Relaxed surfaces of InGaO2 (R-3m)

Miller indices refer to the conventional cell with roughly a = 3.0 Å, c = 19.7 Å. A slab's termination, or an adsorbate's site, needn't be the most stable one. Unless it was free, the lattice is the bulk crystal's, which may come from another functional.

A (0001) slab (4 Ga, 4 In and 8 O atoms), relaxed in r2SCAN:
16
Lattice="2.9884 0 0 0 5.1761 0 0 0 27.4028" pbc="T T F"
In 0 1.42 7.631
O 0 0.049 9.433
O 1.494 2.532 9.377
Ga 0 3.461 10.367
Ga 1.494 0.857 10.506
O 1.494 4.288 11.422
O 0 1.749 11.468
In 0 1.733 13.715
In 1.494 4.306 13.687
O 1.494 4.29 15.935
O 0 1.75 15.98
Ga 0 0.006 16.897
Ga 1.494 2.578 17.036
O 1.494 0.814 17.97
O 0 3.506 18.026
In 1.494 4.619 19.772

A (0001) slab (2 Ga, 2 In and 4 O atoms), relaxed in r2SCAN with the first 3 atoms held:
8
Lattice="2.9884 0 0 -1.4942 2.5881 0 0 0 25.1472" pbc="T T F"
In 0 1.725 11.446
O 0 1.725 13.701
Ga 0 0 14.711
O 0 0 7.385
Ga 1.494 0.863 8.168
O 0 1.725 9.372
O 1.494 0.863 15.763
In 1.494 0.863 17.943

A (0 1 -1 11) slab (14 Ga, 14 In and 28 O atoms), relaxed in r2SCAN:
56
Lattice="5.9769 0 0 1.4942 11.52 0 0 0 24.6113" pbc="T T F"
In 5.943 1.946 6.43
O 1.422 3.331 7.554
O 4.541 3.392 7.556
Ga 2.996 4.63 8.026
Ga 5.978 4.698 8.118
O 1.519 5.831 8.166
O 4.467 5.853 8.206
In 5.868 10.983 8.286
In 2.933 9.781 8.558
O 5.908 1.183 8.98
O 3.054 1.167 9.053
Ga 1.506 2.438 9.319
Ga 4.48 2.523 9.406
O 2.973 3.73 9.732
O 5.99 3.742 9.796
In 1.468 7.315 9.862
In 4.513 7.298 9.897
O 2.984 10.687 10.519
O 5.98 10.715 10.489
Ga 5.973 0.442 10.937
Ga 2.988 0.451 10.942
O 1.484 1.698 11.165
O 4.492 1.718 11.232
In 2.988 5.174 11.515
In 5.968 5.115 11.584
O 1.497 8.546 11.915
O 4.483 8.546 11.917
Ga 2.985 9.822 12.332
Ga 5.98 9.815 12.279
O 1.491 11.091 12.697
O 4.483 11.091 12.694
In 1.503 3.002 13.027
In 4.483 2.943 13.097
O 2.979 6.399 13.38
O 5.987 6.418 13.446
Ga 1.498 7.674 13.674
Ga 4.483 7.666 13.669
O 2.985 8.922 14.122
O 5.982 8.95 14.092
In 2.958 0.818 14.715
In 6.003 0.801 14.75
O 1.482 4.375 14.816
O 4.499 4.386 14.879
Ga 2.991 5.593 15.206
Ga 5.965 5.678 15.292
O 1.563 6.934 15.631
O 4.417 6.95 15.559
In 6.032 9.855 16.053
In 3.097 8.654 16.325
O 3.004 2.264 16.405
O 5.952 2.286 16.446
Ga 1.493 3.419 16.493
Ga 4.475 3.487 16.585
O 2.931 4.725 17.055
O 6.05 4.786 17.057
In 1.528 6.17 18.182
